Relaxed structures: In0.5Al0.1875Ga0.3125As/In0.25Al0.75As0.8125Sb0.1875 on InP(001)

Each layer is strained to the substrate's lattice, and an alloy is one quasirandom cell.

A superlattice of the two layers (Al21As43Ga6In21Sb5), relaxed in r2SCAN:
96
Lattice="8.3226 0 0 0 8.3226 0 0 0 35.0296" pbc="T T T"
Ga 4.21 4.219 0.668
In 8.288 4.297 0.738
In 4.178 8.28 0.748
In 8.32 8.196 0.788
As 2.21 4.191 2.092
As 6.119 4.296 2.219
As 2.097 8.302 2.288
As 6.235 8.195 2.354
In 2.125 2.144 3.719
In 6.214 2.121 3.708
In 2.148 6.186 3.773
Al 6.194 6.205 3.753
As 8.221 6.124 5.127
As 0.004 2.191 5.228
As 4.172 2.081 5.34
As 4.283 6.236 5.282
Ga 4.196 4.177 6.649
Ga 8.287 4.189 6.621
In 8.292 8.29 6.622
Ga 4.199 8.301 6.658
As 2.074 4.265 7.928
As 6.248 4.165 8.034
As 2.182 8.22 8.041
As 6.144 0.006 8.147
In 2.105 2.119 9.433
Ga 6.211 2.127 9.435
Al 2.109 6.203 9.421
Al 6.218 6.208 9.429
As 8.322 6.23 10.707
As 8.209 2.084 10.825
As 4.166 6.114 10.799
As 4.268 2.195 10.917
Ga 4.196 4.193 12.338
In 4.206 8.282 12.278
In 8.26 8.283 12.322
In 8.285 4.192 12.351
As 2.189 4.153 13.744
As 2.091 0.005 13.763
As 6.127 4.264 13.857
As 6.21 8.218 13.933
In 2.141 2.069 15.324
In 2.12 6.249 15.302
Al 6.188 6.223 15.331
In 6.177 2.1 15.356
As 8.218 6.232 16.68
As 0.011 2.074 16.809
As 4.254 6.262 16.842
As 4.143 2.052 17.015
Al 4.1 4.217 18.206
In 0.046 4.197 18.291
Al 4.188 8.254 18.317
In 8.264 8.274 18.319
As 2.213 4.304 19.73
As 2.175 8.166 19.696
Sb 6.108 4.168 19.857
As 6.114 8.273 19.87
In 2.214 2.055 21.085
Al 2.136 6.257 21.226
Al 6.075 1.967 21.268
Al 6.196 6.311 21.363
Sb 8.278 2.14 22.642
As 0.046 6.195 22.585
As 4.12 6.277 22.727
As 4.187 2.039 22.801
Al 4.076 4.176 24.059
Al 0.11 4.284 24.121
In 0.015 8.233 24.236
Al 4.145 8.302 24.165
As 2.116 4.179 25.563
Sb 6.229 4.184 25.563
As 2.209 8.313 25.643
As 6.114 8.306 25.643
Al 2.121 2.075 26.946
Al 6.192 1.998 27.045
Al 2.137 6.252 26.961
Al 6.185 6.329 27.06
As 0.028 2.029 28.25
As 0.023 6.296 28.234
As 4.119 2.062 28.439
As 4.132 6.264 28.419
In 0.068 4.17 29.738
Al 4.084 4.188 29.739
Al 4.133 8.296 29.834
In 0.014 8.315 29.9
Sb 6.146 4.168 31.322
As 2.188 4.276 31.252
As 2.212 8.227 31.327
As 6.098 8.299 31.334
In 2.23 2.115 32.726
Al 2.139 6.229 32.75
Al 6.087 1.978 32.751
Al 6.206 6.327 32.814
As 0.024 6.269 34.05
Sb 8.235 2.063 34.195
As 4.159 6.18 34.198
As 4.269 2.156 34.351
